Relaxed crystal structures

YbAgBi (P63mc), relaxed in r2SCAN+rVV10:
{"group": "P6_3mc", "cell": {"a": 4.817, "c": 7.593}, "sites": [["Yb", "2a", 0, 0, 0], ["Ag", "2b", "1/3", "2/3", 0.1827], ["Bi", "2b", "1/3", "2/3", 0.7793]]}

NaCaBi (F-43m), relaxed in r2SCAN+rVV10:
{"group": "F-43m", "cell": {"a": 7.447}, "sites": [["Ca", "4a", 0, 0, 0], ["Na", "4b", 0.5, 0.5, 0.5], ["Bi", "4c", 0.25, 0.25, 0.25]]}

CsCaBi (P4/nmm), relaxed in HSE06:
{"group": "P4/nmm", "origin": 2, "cell": {"a": 5.527, "c": 8.992}, "sites": [["Ca", "2a", 0.75, 0.25, 0], ["Bi", "2c", 0.25, 0.25, 0.1899], ["Cs", "2c", 0.25, 0.25, 0.6374]]}
